Relaxed structures from a DFT study of the reaction O-H* + O-WCl4* → (O)2WCl3* + HCl (later ligand exchange; following O-H* + WCl5 → O-WCl4* + HCl; the grafted W is bonded to one O of the surface) on hydroxylated α-Al2O3(0001), with 15.3 bridging OH per nm²

They can include metastable forms and reference structures, such as a clean host or a free molecule. Learned potentials proposed many of the starting structures, and made any amorphous part.

A slab (Al49Cl4H20O84W, net moment 1 μB), relaxed in r2SCAN+rVV10 with the first 35 atoms held:
158
Lattice="12.5758 0 0 -6.2879 10.891 0 0 0 22.5" pbc="T T F"
Al 0.001 0 6
Al 8.085 1.556 6
Al 3.594 3.112 6
Al -0.897 4.668 6
Al 7.187 6.224 6
Al 2.696 7.78 6
Al -1.796 9.335 6
O 11.002 0.59 6.137
O 1.299 1.069 6.137
O 3.871 1.453 6.137
O 6.511 2.146 6.137
O 9.383 2.625 6.137
O -0.621 3.009 6.137
O 2.019 3.702 6.137
O 4.892 4.181 6.137
O 7.464 4.565 6.137
O -2.472 5.258 6.137
O 0.401 5.737 6.137
O 2.972 6.121 6.137
O 5.612 6.814 6.137
O -4.091 7.293 6.137
O -1.519 7.677 6.137
O 1.121 8.369 6.137
O 3.994 8.848 6.137
O 6.565 9.233 6.137
O -3.37 9.925 6.137
O -0.498 10.404 6.137
O 2.074 10.789 6.137
Al 5.391 1.038 7.002
Al 0.899 2.594 7.002
Al 8.984 4.149 7.002
Al 4.492 5.705 7.002
Al 0.001 7.261 7.002
Al -4.491 8.817 7.002
Al 3.594 10.373 7.002
Al 2.696 0.517 7.278
Al 10.778 2.075 7.279
Al 6.291 3.631 7.282
Al 1.796 5.187 7.278
Al -2.695 6.743 7.282
Al 5.392 8.299 7.283
Al 0.898 9.858 7.282
O 4.279 0.067 8.279
O 6.791 0.563 8.278
O 9.598 0.934 8.278
O -0.216 1.618 8.279
O 2.299 2.107 8.265
O 5.11 2.489 8.275
O 7.87 3.179 8.281
O 10.384 3.67 8.274
O 0.615 4.046 8.276
O 3.373 4.738 8.292
O 5.889 5.228 8.275
O 8.7 5.602 8.277
O -1.11 6.291 8.28
O 1.403 6.788 8.284
O 4.199 7.15 8.29
O 6.969 7.845 8.276
O -3.09 8.34 8.275
O -0.276 8.714 8.287
O 2.471 9.403 8.287
O 4.989 9.894 8.276
O -4.776 10.267 8.275
Al 3.602 3.095 9.141
Al -0.903 4.664 9.148
Al 8.088 1.56 9.158
Al 7.188 6.224 9.152
Al 2.692 7.789 9.15
Al -1.797 9.339 9.155
Al 6.288 10.881 9.155
Al 5.398 1.038 9.617
Al 0.882 2.567 9.592
Al 8.982 4.154 9.616
Al 4.496 5.706 9.615
Al -0.007 7.275 9.612
Al -4.49 8.822 9.611
Al 3.593 10.387 9.615
O 2.214 3.542 10.419
O 3.815 8.738 10.445
O 8.359 0.134 10.459
O 11.19 0.487 10.466
O 1.115 0.958 10.46
O 3.879 1.676 10.465
O 6.699 2.043 10.471
O 9.207 2.529 10.471
O -0.608 3.246 10.462
O 4.706 4.075 10.46
O 7.461 4.793 10.461
O -2.278 5.152 10.456
O 0.238 5.651 10.46
O 2.927 6.354 10.512
O 5.797 6.705 10.457
O 8.297 7.191 10.458
O -1.523 7.91 10.459
O 1.298 8.237 10.528
O 6.565 9.458 10.457
O -3.183 9.82 10.461
O -0.678 10.302 10.469
Al 1.814 5.08 11.249
Al 2.699 0.523 11.393
Al 10.796 2.092 11.404
Al 6.297 3.637 11.401
Al -2.707 6.752 11.383
Al 5.412 8.303 11.393
Al 0.898 9.878 11.408
Al 12.557 0.021 11.73
Al 8.073 1.59 11.735
Al 3.594 3.132 11.724
Al -0.911 4.721 11.729
Al 7.165 6.245 11.727
Al 2.724 7.858 11.723
Al -1.819 9.363 11.728
O 0.668 4.381 12.524
O 3.135 4.699 12.539
O 4.231 7.332 12.527
O 6.939 0.462 12.614
O 9.619 1.123 12.571
O -0.406 1.552 12.622
O 2.427 2.034 12.589
H 0.376 2.126 12.647
O 5.113 2.673 12.58
O 7.663 3.111 12.626
O -2.009 3.58 12.613
O 6.021 5.126 12.59
H 3.882 5.317 12.595
O 8.705 5.767 12.558
O -1.345 6.241 12.582
O 6.769 7.768 12.617
O -2.954 8.238 12.602
O -0.277 8.894 12.59
O 2.304 9.377 12.564
O 5.133 9.786 12.586
H 3.042 10.006 12.63
O -4.761 10.448 12.559
O -2.223 10.889 12.621
H 4.818 0.612 12.661
H 8.403 3.741 12.662
H -0.675 6.934 12.672
H 7.526 8.376 12.658
O 1.665 6.942 13.228
H 0.942 4.375 13.446
H 7.268 0.189 13.476
H 9.781 1.325 13.493
H 2.738 1.786 13.463
H 5.289 2.882 13.497
H -1.664 3.332 13.475
H 6.325 4.892 13.47
H 8.9 5.982 13.471
H 4.402 7.398 13.471
H -2.609 7.982 13.463
H -0.18 9.166 13.508
H 5.403 9.518 13.467
H -4.577 10.618 13.482
W 1.571 6.991 14.952
Cl -0.679 7.135 15.528
Cl 1.417 4.768 15.641
Cl 1.653 9.215 15.626
Cl 3.788 6.877 15.669

A slab (Al49Cl4H20O84W, net moment 1 μB), relaxed in r2SCAN+rVV10 with the first 35 atoms held:
158
Lattice="12.5758 0 0 -6.2879 10.891 0 0 0 22.5" pbc="T T F"
Al 0.001 0 6
Al 8.085 1.556 6
Al 3.594 3.112 6
Al -0.897 4.668 6
Al 7.187 6.224 6
Al 2.696 7.78 6
Al -1.796 9.335 6
O 11.002 0.59 6.137
O 1.299 1.069 6.137
O 3.871 1.453 6.137
O 6.511 2.146 6.137
O 9.383 2.625 6.137
O -0.621 3.009 6.137
O 2.019 3.702 6.137
O 4.892 4.181 6.137
O 7.464 4.565 6.137
O -2.472 5.258 6.137
O 0.401 5.737 6.137
O 2.972 6.121 6.137
O 5.612 6.814 6.137
O -4.091 7.293 6.137
O -1.519 7.677 6.137
O 1.121 8.369 6.137
O 3.994 8.848 6.137
O 6.565 9.233 6.137
O -3.37 9.925 6.137
O -0.498 10.404 6.137
O 2.074 10.789 6.137
Al 5.391 1.038 7.002
Al 0.899 2.594 7.002
Al 8.984 4.149 7.002
Al 4.492 5.705 7.002
Al 0.001 7.261 7.002
Al -4.491 8.817 7.002
Al 3.594 10.373 7.002
Al 2.695 0.517 7.282
Al 10.777 2.072 7.282
Al 6.291 3.629 7.279
Al 1.797 5.187 7.278
Al -2.696 6.745 7.283
Al 5.392 8.3 7.278
Al 0.897 9.856 7.282
O 4.272 0.066 8.281
O 6.785 0.559 8.278
O 9.593 0.932 8.277
O -0.221 1.629 8.289
O 2.293 2.119 8.277
O 5.105 2.489 8.274
O 7.868 3.177 8.28
O 10.386 3.662 8.285
O 0.607 4.046 8.285
O 3.376 4.732 8.276
O 5.895 5.228 8.276
O 8.702 5.598 8.276
O -1.104 6.286 8.293
O 1.397 6.777 8.289
O 4.215 7.161 8.264
O 6.972 7.844 8.278
O -3.092 8.338 8.276
O -0.285 8.711 8.278
O 2.477 9.404 8.276
O 4.991 9.896 8.275
O -4.779 10.268 8.276
Al 3.598 3.108 9.14
Al 2.707 7.793 9.14
Al 8.08 1.552 9.158
Al -0.905 4.66 9.15
Al 7.198 6.225 9.155
Al -1.799 9.334 9.156
Al 6.284 10.886 9.154
Al 5.38 1.037 9.617
Al 0.887 2.582 9.613
Al 8.971 4.14 9.616
Al 4.524 5.706 9.591
Al -0.005 7.27 9.618
Al -4.5 8.819 9.614
Al 3.585 10.381 9.617
O -2.287 5.151 10.445
O 3.01 6.378 10.409
O 8.351 0.12 10.467
O 11.178 0.479 10.465
O 1.102 0.953 10.456
O 3.848 1.682 10.456
O 6.684 2.036 10.468
O 9.194 2.51 10.463
O -0.597 3.242 10.532
O 2.169 3.608 10.462
O 4.694 4.073 10.453
O 7.456 4.787 10.463
O 0.23 5.594 10.52
O 5.801 6.702 10.461
O 8.296 7.187 10.461
O -1.523 7.901 10.458
O 1.305 8.259 10.46
O 3.803 8.751 10.466
O 6.553 9.449 10.462
O -3.194 9.811 10.467
O -0.692 10.298 10.467
Al 1.895 5.261 11.245
Al 2.677 0.511 11.401
Al 10.772 2.057 11.418
Al 6.275 3.628 11.401
Al -2.706 6.757 11.385
Al 5.383 8.285 11.398
Al 0.888 9.859 11.4
Al 8.057 1.577 11.734
Al 3.558 3.116 11.707
Al -0.98 4.689 11.723
Al 7.159 6.238 11.731
Al 2.664 7.824 11.727
Al -1.826 9.366 11.735
Al 6.25 10.885 11.723
O 2.37 2.025 12.545
O 3.084 4.633 12.547
O 1.528 6.624 12.521
O 6.918 0.451 12.601
O 9.595 1.099 12.582
O -0.435 1.511 12.622
O 5.081 2.665 12.57
O 7.644 3.099 12.622
O 10.479 3.557 12.556
H 8.391 3.721 12.642
O 6.018 5.112 12.599
O 8.706 5.77 12.56
O -1.332 6.215 12.586
H -0.58 6.829 12.636
O 4.19 7.303 12.557
O 6.75 7.757 12.624
O -2.952 8.228 12.603
O -0.284 8.877 12.563
O 2.252 9.321 12.634
O 5.115 9.763 12.598
O -4.785 10.433 12.573
O -2.244 10.889 12.619
H 4.784 0.625 12.669
H 0.372 2.044 12.666
H 3.8 5.269 12.711
H 7.496 8.379 12.665
H 3.002 9.938 12.677
O 0.382 4.242 13.242
H 1.827 6.373 13.404
H 7.248 0.192 13.465
H 9.794 1.302 13.498
H 2.568 1.865 13.474
H 5.225 2.877 13.493
H 10.622 3.368 13.491
H 6.356 4.85 13.458
H 8.891 5.973 13.478
H 4.353 7.496 13.481
H -2.607 7.961 13.459
H -0.096 9.045 13.486
H 5.453 9.517 13.462
H -4.621 10.672 13.486
W 0.493 4.227 14.967
Cl 2.383 5.482 15.512
Cl 1.744 2.379 15.649
Cl -1.369 2.96 15.616
Cl -0.695 6.037 15.764

A slab (Al49Cl4H20O84W, net moment 1 μB), relaxed in r2SCAN+rVV10 with the first 35 atoms held:
158
Lattice="12.5758 0 0 -6.2879 10.891 0 0 0 22.5" pbc="T T F"
Al 0.001 0 6
Al 8.085 1.556 6
Al 3.594 3.112 6
Al -0.897 4.668 6
Al 7.187 6.224 6
Al 2.696 7.78 6
Al -1.796 9.335 6
O 11.002 0.59 6.137
O 1.299 1.069 6.137
O 3.871 1.453 6.137
O 6.511 2.146 6.137
O 9.383 2.625 6.137
O -0.621 3.009 6.137
O 2.019 3.702 6.137
O 4.892 4.181 6.137
O 7.464 4.565 6.137
O -2.472 5.258 6.137
O 0.401 5.737 6.137
O 2.972 6.121 6.137
O 5.612 6.814 6.137
O -4.091 7.293 6.137
O -1.519 7.677 6.137
O 1.121 8.369 6.137
O 3.994 8.848 6.137
O 6.565 9.233 6.137
O -3.37 9.925 6.137
O -0.498 10.404 6.137
O 2.074 10.788 6.137
Al 5.39 1.038 7.002
Al 0.899 2.594 7.002
Al 8.984 4.149 7.002
Al 4.492 5.705 7.002
Al 0.001 7.261 7.002
Al -4.49 8.817 7.002
Al 3.594 10.373 7.002
Al 2.696 0.517 7.278
Al 10.778 2.075 7.279
Al 6.292 3.631 7.282
Al 1.796 5.187 7.279
Al -2.695 6.743 7.282
Al 5.392 8.299 7.283
Al 0.898 9.858 7.282
O 4.278 0.067 8.279
O 6.791 0.563 8.278
O 9.598 0.934 8.278
O -0.216 1.619 8.28
O 2.299 2.107 8.265
O 5.11 2.489 8.274
O 7.871 3.179 8.281
O 10.384 3.669 8.274
O 0.614 4.046 8.277
O 3.373 4.738 8.292
O 5.889 5.228 8.275
O 8.701 5.601 8.277
O -1.11 6.291 8.28
O 1.403 6.788 8.285
O 4.199 7.15 8.29
O 6.969 7.845 8.276
O -3.09 8.341 8.275
O -0.276 8.714 8.287
O 2.471 9.403 8.287
O 4.989 9.894 8.276
O -4.776 10.267 8.276
Al 3.602 3.095 9.14
Al -0.903 4.664 9.15
Al 8.088 1.56 9.159
Al 7.188 6.224 9.151
Al 2.692 7.79 9.15
Al -1.797 9.34 9.156
Al 6.288 10.882 9.156
Al 5.398 1.038 9.618
Al 0.882 2.567 9.593
Al 8.983 4.153 9.617
Al 4.496 5.706 9.615
Al -0.007 7.275 9.613
Al -4.491 8.823 9.611
Al 3.592 10.388 9.616
O 2.213 3.542 10.419
O 3.815 8.739 10.445
O 8.359 0.132 10.46
O 11.19 0.487 10.468
O 1.115 0.958 10.46
O 3.879 1.676 10.465
O 6.699 2.042 10.471
O 9.208 2.529 10.472
O -0.606 3.247 10.466
O 4.708 4.074 10.458
O 7.462 4.793 10.461
O -2.278 5.152 10.456
O 0.239 5.651 10.462
O 2.928 6.356 10.511
O 5.797 6.704 10.457
O 8.296 7.191 10.457
O -1.524 7.911 10.458
O 1.298 8.237 10.529
O 6.564 9.458 10.458
O -3.184 9.82 10.461
O -0.678 10.302 10.469
Al 1.816 5.081 11.25
Al 2.699 0.524 11.393
Al 10.796 2.093 11.405
Al 6.298 3.636 11.4
Al -2.708 6.753 11.38
Al 5.412 8.301 11.394
Al 0.896 9.877 11.41
Al 12.556 0.021 11.731
Al 8.073 1.588 11.737
Al 3.595 3.133 11.722
Al -0.909 4.723 11.733
Al 7.165 6.244 11.726
Al 2.724 7.858 11.722
Al -1.82 9.364 11.729
O 0.67 4.392 12.535
O 3.14 4.702 12.531
O 4.231 7.327 12.529
O 4.064 0 12.621
O 6.938 0.46 12.612
O 9.62 1.123 12.572
O -0.406 1.552 12.623
O 2.427 2.037 12.59
H 0.378 2.124 12.649
O 5.113 2.673 12.58
O 7.664 3.11 12.626
O -2.008 3.581 12.615
O 6.023 5.124 12.591
H 3.885 5.322 12.588
O 8.706 5.767 12.557
O -1.346 6.248 12.576
O 6.769 7.767 12.617
O -2.959 8.24 12.599
O -0.281 8.892 12.591
O 2.305 9.374 12.572
O 5.132 9.785 12.587
H 3.042 10.006 12.631
O -4.762 10.45 12.56
H 4.817 0.612 12.661
H 8.404 3.739 12.661
H -0.677 6.941 12.661
H 7.526 8.375 12.656
O 1.661 6.945 13.225
H 7.256 0.187 13.479
H 9.78 1.322 13.495
H 2.739 1.788 13.463
H 5.289 2.885 13.496
H -1.666 3.333 13.478
H 0.965 4.372 13.45
H 6.329 4.889 13.469
H 8.9 5.981 13.47
H 4.391 7.432 13.472
H -2.618 7.982 13.461
H -0.166 9.173 13.505
H 5.403 9.519 13.469
H -4.577 10.617 13.483
W 1.553 7.009 14.947
Cl 1.803 4.791 15.613
Cl -0.663 6.751 15.571
Cl 1.221 9.247 15.555
Cl 3.733 7.318 15.71

A slab (Al49Cl4H20O84W, net moment 1 μB), relaxed in r2SCAN+rVV10 with the first 35 atoms held:
158
Lattice="12.5758 0 0 -6.2879 10.891 0 0 0 22.5" pbc="T T F"
Al 0.001 0 6
Al 8.085 1.556 6
Al 3.594 3.112 6
Al -0.897 4.668 6
Al 7.187 6.224 6
Al 2.696 7.78 6
Al -1.796 9.335 6
O 11.002 0.59 6.137
O 1.299 1.069 6.137
O 3.871 1.453 6.137
O 6.511 2.146 6.137
O 9.383 2.625 6.137
O -0.621 3.009 6.137
O 2.019 3.702 6.137
O 4.892 4.181 6.137
O 7.464 4.565 6.137
O -2.472 5.258 6.137
O 0.401 5.737 6.137
O 2.972 6.121 6.137
O 5.612 6.814 6.137
O -4.091 7.293 6.137
O -1.519 7.677 6.137
O 1.121 8.369 6.137
O 3.994 8.848 6.137
O 6.565 9.233 6.137
O -3.37 9.925 6.137
O -0.498 10.404 6.137
O 2.074 10.789 6.137
Al 5.391 1.038 7.002
Al 0.899 2.594 7.002
Al 8.984 4.149 7.002
Al 4.492 5.705 7.002
Al 0.001 7.261 7.002
Al -4.491 8.817 7.002
Al 3.594 10.373 7.002
Al 2.696 0.517 7.278
Al 10.778 2.075 7.279
Al 6.291 3.631 7.282
Al 1.796 5.187 7.278
Al -2.695 6.743 7.282
Al 5.392 8.299 7.283
Al 0.898 9.858 7.282
O 4.278 0.066 8.278
O 6.791 0.563 8.278
O 9.598 0.935 8.278
O -0.216 1.618 8.279
O 2.299 2.107 8.264
O 5.11 2.488 8.274
O 7.87 3.18 8.281
O 10.383 3.671 8.275
O 0.614 4.046 8.276
O 3.373 4.738 8.291
O 5.889 5.228 8.275
O 8.701 5.602 8.278
O -1.11 6.29 8.28
O 1.403 6.788 8.284
O 4.199 7.15 8.291
O 6.969 7.845 8.276
O -3.09 8.34 8.274
O -0.276 8.713 8.286
O 2.471 9.403 8.287
O 4.989 9.894 8.277
O -4.776 10.267 8.275
Al 3.601 3.095 9.139
Al -0.902 4.664 9.149
Al 8.088 1.561 9.158
Al 7.188 6.224 9.152
Al 2.691 7.789 9.153
Al -1.797 9.339 9.154
Al 6.288 10.881 9.155
Al 5.398 1.038 9.616
Al 0.881 2.566 9.592
Al 8.983 4.155 9.617
Al 4.497 5.707 9.616
Al -0.007 7.275 9.613
Al -4.49 8.821 9.611
Al 3.593 10.387 9.616
O 2.214 3.54 10.416
O 3.814 8.739 10.45
O 8.36 0.134 10.459
O 11.19 0.488 10.466
O 1.115 0.957 10.46
O 3.879 1.674 10.464
O 6.698 2.043 10.47
O 9.207 2.53 10.471
O -0.61 3.246 10.46
O 4.706 4.074 10.459
O 7.461 4.794 10.462
O -2.277 5.154 10.461
O 0.237 5.653 10.463
O 2.929 6.353 10.513
O 5.799 6.706 10.456
O 8.298 7.191 10.459
O -1.525 7.906 10.458
O 1.302 8.237 10.524
O 6.565 9.459 10.457
O -3.183 9.819 10.461
O -0.678 10.301 10.465
Al 1.815 5.078 11.247
Al 2.7 0.52 11.393
Al 10.795 2.093 11.403
Al 6.295 3.637 11.402
Al -2.705 6.753 11.388
Al 5.415 8.306 11.394
Al 0.897 9.878 11.406
Al 12.558 0.023 11.731
Al 8.072 1.591 11.734
Al 3.592 3.127 11.72
Al -0.912 4.722 11.732
Al 7.166 6.246 11.726
Al 2.725 7.858 11.727
Al -1.818 9.362 11.724
O 0.667 4.367 12.515
O 3.13 4.689 12.536
O 4.237 7.342 12.529
O 6.934 0.465 12.608
O 9.617 1.123 12.572
O -0.406 1.554 12.621
O 2.427 2.029 12.588
H 0.375 2.13 12.644
O 5.111 2.676 12.582
O 7.662 3.112 12.626
O -2.01 3.58 12.614
O 6.018 5.129 12.588
H 3.882 5.3 12.601
O 8.706 5.768 12.56
O -1.339 6.24 12.603
O 6.771 7.769 12.617
O -2.951 8.238 12.603
O -0.273 8.887 12.566
O 2.293 9.376 12.575
O 5.132 9.791 12.584
H 3.033 10.003 12.64
O -4.761 10.446 12.559
O -2.221 10.887 12.62
H 4.82 0.608 12.661
H 8.401 3.742 12.663
H -0.667 6.932 12.676
H 7.526 8.379 12.659
O 1.692 6.923 13.22
H 0.921 4.37 13.442
H 7.258 0.193 13.471
H 9.779 1.332 13.492
H 2.742 1.782 13.46
H 5.277 2.899 13.498
H -1.663 3.332 13.475
H 6.309 4.901 13.474
H 8.894 5.983 13.474
H 4.44 7.341 13.467
H -2.606 7.983 13.464
H -0.182 9.087 13.503
H 5.387 9.524 13.469
H -4.578 10.618 13.482
W 1.703 6.925 14.948
Cl 3.833 6.134 15.495
Cl -0.419 7.719 15.541
Cl 0.938 4.85 15.674
Cl 2.475 8.957 15.728

A slab (Al49Cl3H19O84W, net moment 1 μB), relaxed in r2SCAN+rVV10 with the first 35 atoms held:
156
Lattice="12.5758 0 0 -6.2879 10.891 0 0 0 22.5" pbc="T T F"
Al 0.001 0 6
Al 8.085 1.556 6
Al 3.594 3.112 6
Al -0.897 4.668 6
Al 7.187 6.224 6
Al 2.696 7.78 6
Al -1.796 9.335 6
O 11.002 0.59 6.137
O 1.299 1.069 6.137
O 3.871 1.453 6.137
O 6.511 2.146 6.137
O 9.383 2.625 6.137
O -0.621 3.009 6.137
O 2.019 3.702 6.137
O 4.892 4.181 6.137
O 7.464 4.565 6.137
O -2.472 5.258 6.137
O 0.401 5.737 6.137
O 2.972 6.121 6.137
O 5.612 6.814 6.137
O -4.091 7.293 6.137
O -1.519 7.677 6.137
O 1.121 8.369 6.137
O 3.994 8.848 6.137
O 6.565 9.233 6.137
O -3.37 9.925 6.137
O -0.498 10.404 6.137
O 2.074 10.789 6.137
Al 5.391 1.038 7.002
Al 0.899 2.594 7.002
Al 8.984 4.149 7.002
Al 4.492 5.705 7.002
Al 0.001 7.261 7.002
Al -4.491 8.817 7.002
Al 3.594 10.373 7.002
Al 2.697 0.518 7.282
Al 10.78 2.075 7.28
Al 6.29 3.631 7.281
Al 1.796 5.184 7.278
Al -2.695 6.743 7.283
Al 5.395 8.299 7.281
Al 0.895 9.857 7.278
O 4.276 0.066 8.281
O 6.79 0.558 8.277
O 9.6 0.933 8.277
O -0.215 1.619 8.284
O 2.297 2.112 8.273
O 5.105 2.49 8.273
O 7.873 3.179 8.276
O 10.385 3.667 8.274
O 0.613 4.047 8.279
O 3.374 4.736 8.286
O 5.888 5.228 8.277
O 8.699 5.601 8.276
O -1.111 6.291 8.283
O 1.4 6.788 8.277
O 4.204 7.154 8.282
O 6.97 7.844 8.279
O -3.089 8.336 8.281
O -0.283 8.713 8.286
O 2.477 9.404 8.275
O 4.992 9.894 8.28
O -4.773 10.265 8.28
Al -0.902 4.665 9.148
Al 2.693 7.79 9.118
Al 8.087 1.56 9.15
Al 3.596 3.103 9.15
Al 7.189 6.223 9.154
Al -1.804 9.338 9.168
Al -6.281 10.884 9.162
Al 5.388 1.048 9.612
Al 0.891 2.573 9.606
Al 8.979 4.148 9.614
Al 4.496 5.702 9.612
Al -0.005 7.272 9.611
Al -4.489 8.819 9.62
Al 3.605 10.384 9.609
O 6.703 2.05 10.443
O 2.2 3.567 10.448
O 8.372 0.118 10.453
O 11.192 0.478 10.473
O 1.119 0.953 10.466
O 3.873 1.679 10.464
O 9.209 2.518 10.468
O -0.608 3.238 10.475
O 4.7 4.075 10.461
O 7.459 4.791 10.459
O -2.284 5.141 10.451
O 0.23 5.65 10.47
O 2.933 6.341 10.47
O 5.792 6.705 10.464
O 8.299 7.187 10.464
O -1.506 7.9 10.488
O 1.31 8.275 10.485
O 3.813 8.741 10.455
O 6.564 9.453 10.468
O -3.176 9.802 10.476
O -0.692 10.292 10.458
Al 1.796 5.123 11.322
Al 0.876 9.907 11.339
Al 2.71 0.509 11.398
Al 10.791 2.066 11.412
Al 6.289 3.632 11.396
Al -2.71 6.739 11.389
Al 5.413 8.298 11.418
Al 2.738 7.784 11.646
Al 12.564 0.013 11.74
Al 8.076 1.595 11.724
Al 3.576 3.14 11.732
Al -0.925 4.679 11.72
Al 7.16 6.24 11.729
Al -1.779 9.341 11.774
O 6.912 0.471 12.499
O 4.217 7.326 12.54
H 4.829 0.608 12.649
O 9.602 1.085 12.578
O -0.41 1.539 12.63
O 2.435 2.014 12.595
O 5.107 2.673 12.574
O 7.658 3.105 12.621
O -2.035 3.547 12.609
O 0.639 4.339 12.579
O 3.127 4.697 12.569
O 6.021 5.119 12.591
H 3.862 5.327 12.649
O 8.697 5.76 12.564
O -1.369 6.185 12.587
H -0.651 6.823 12.615
O 6.776 7.765 12.624
O -2.913 8.217 12.632
O 2.281 9.306 12.631
O 5.128 9.78 12.607
O -4.755 10.432 12.567
O -2.208 10.881 12.618
H 0.36 2.13 12.67
H 8.394 3.739 12.665
H 7.53 8.376 12.662
O -0.207 8.944 12.688
O 1.536 6.93 12.83
H 2.995 9.948 12.834
H 6.999 0.272 13.443
H 9.727 1.32 13.498
H 2.759 1.762 13.463
H 5.292 2.878 13.49
H -1.685 3.299 13.468
H 0.854 4.627 13.469
H 6.334 4.88 13.466
H 8.881 5.996 13.474
H 4.243 7.435 13.498
H -2.564 7.958 13.492
H 5.427 9.502 13.477
H -4.568 10.608 13.489
W 1.024 8.215 14.005
Cl 1.094 10.246 15.253
Cl -0.555 7.262 15.36
Cl 2.836 7.519 15.429

A slab (Al49Cl3H19O84W, net moment 1 μB), relaxed in r2SCAN+rVV10 with the first 35 atoms held:
156
Lattice="12.5758 0 0 -6.2879 10.891 0 0 0 22.5" pbc="T T F"
Al 0.001 0 6
Al 8.085 1.556 6
Al 3.594 3.112 6
Al -0.897 4.668 6
Al 7.187 6.224 6
Al 2.696 7.78 6
Al -1.796 9.335 6
O 11.002 0.59 6.137
O 1.299 1.069 6.137
O 3.871 1.453 6.137
O 6.511 2.146 6.137
O 9.383 2.625 6.137
O -0.621 3.009 6.137
O 2.019 3.702 6.137
O 4.892 4.181 6.137
O 7.464 4.565 6.137
O -2.472 5.258 6.137
O 0.401 5.737 6.137
O 2.972 6.121 6.137
O 5.612 6.814 6.137
O -4.091 7.293 6.137
O -1.519 7.677 6.137
O 1.121 8.369 6.137
O 3.994 8.848 6.137
O 6.565 9.233 6.137
O -3.37 9.925 6.137
O -0.498 10.404 6.137
O 2.074 10.789 6.137
Al 5.391 1.038 7.002
Al 0.899 2.594 7.002
Al 8.984 4.149 7.002
Al 4.492 5.705 7.002
Al 0.001 7.261 7.002
Al -4.491 8.817 7.002
Al 3.594 10.373 7.002
Al 2.695 0.516 7.282
Al 10.776 2.072 7.281
Al 6.293 3.63 7.282
Al 1.797 5.189 7.274
Al -2.697 6.744 7.28
Al 5.393 8.298 7.281
Al 0.899 9.857 7.282
O 4.274 0.071 8.286
O 6.787 0.56 8.28
O 9.597 0.931 8.28
O -0.217 1.621 8.285
O 2.294 2.117 8.284
O 5.106 2.49 8.281
O 7.871 3.173 8.281
O 10.386 3.663 8.278
O 0.611 4.044 8.284
O 3.376 4.73 8.277
O 5.892 5.221 8.278
O 8.703 5.596 8.276
O -1.116 6.293 8.274
O 1.401 6.783 8.28
O 4.208 7.154 8.271
O 6.976 7.843 8.275
O -3.09 8.342 8.274
O -0.284 8.716 8.281
O 2.475 9.402 8.278
O 4.991 9.894 8.277
O -4.775 10.271 8.277
Al 3.602 3.11 9.138
Al -0.914 4.669 9.14
Al 8.085 1.552 9.162
Al 7.199 6.22 9.16
Al 2.703 7.791 9.15
Al -1.801 9.34 9.16
Al 6.287 10.883 9.154
Al 5.393 1.037 9.625
Al 0.886 2.576 9.6
Al 8.975 4.139 9.624
Al 4.522 5.704 9.597
Al -0.015 7.29 9.599
Al -4.489 8.809 9.612
Al 3.588 10.373 9.62
O 0.196 5.637 10.433
O 2.992 6.336 10.439
O 5.812 6.707 10.437
O 8.356 0.116 10.467
O 11.185 0.475 10.475
O 1.103 0.961 10.472
O 3.854 1.682 10.473
O 6.686 2.04 10.477
O 9.208 2.513 10.473
O -0.598 3.226 10.503
O 2.197 3.611 10.464
O 4.682 4.08 10.479
O 7.463 4.781 10.465
O -2.278 5.132 10.46
O 8.312 7.18 10.459
O -1.524 7.906 10.458
O 1.31 8.236 10.479
O 3.805 8.733 10.456
O 6.563 9.451 10.453
O -3.189 9.815 10.467
O -0.682 10.295 10.474
Al 1.78 5.242 11.188
Al 2.679 0.506 11.396
Al 10.78 2.061 11.424
Al 6.287 3.641 11.443
Al -2.688 6.741 11.392
Al 5.404 8.278 11.378
Al 0.91 9.844 11.408
Al 8.056 1.579 11.736
Al 3.593 3.114 11.703
Al -0.918 4.683 11.72
Al 7.183 6.222 11.74
Al 2.694 7.779 11.749
Al -1.814 9.366 11.738
Al 6.246 10.861 11.725
H 1.075 3.362 12.544
O 4.261 7.289 12.516
O 4.041 0.005 12.619
O 6.929 0.434 12.599
O 9.596 1.102 12.576
O 2.344 2.059 12.563
O 5.082 2.676 12.607
O 7.65 3.092 12.621
O -1.987 3.55 12.63
O 0.717 4.271 12.619
O 6.052 5.113 12.603
O 8.731 5.751 12.552
O -1.296 6.21 12.578
O 1.642 6.563 12.627
H -0.582 6.864 12.648
O 6.781 7.761 12.6
O -2.94 8.224 12.603
H 7.54 8.365 12.635
O -0.272 8.858 12.571
O 2.271 9.291 12.632
O 5.117 9.737 12.589
O -4.774 10.441 12.563
H 4.778 0.634 12.695
O -0.468 1.446 12.685
H 8.364 3.743 12.702
O 3.163 4.596 12.726
H 5.175 5.519 12.662
H 3.028 9.9 12.685
H 0.364 1.888 12.87
H 5.443 9.463 13.449
H 7.24 0.204 13.477
H 9.764 1.312 13.494
H 2.596 1.959 13.495
H 5.232 3.028 13.489
H -1.671 3.344 13.513
H 8.856 5.92 13.485
H 4.365 7.453 13.458
H -2.614 7.957 13.465
H -0.08 9.045 13.49
H -4.568 10.594 13.485
W 2.063 5.288 14.023
Cl 2.654 3.348 15.342
Cl 0.142 5.551 15.266
Cl 3.366 6.609 15.38
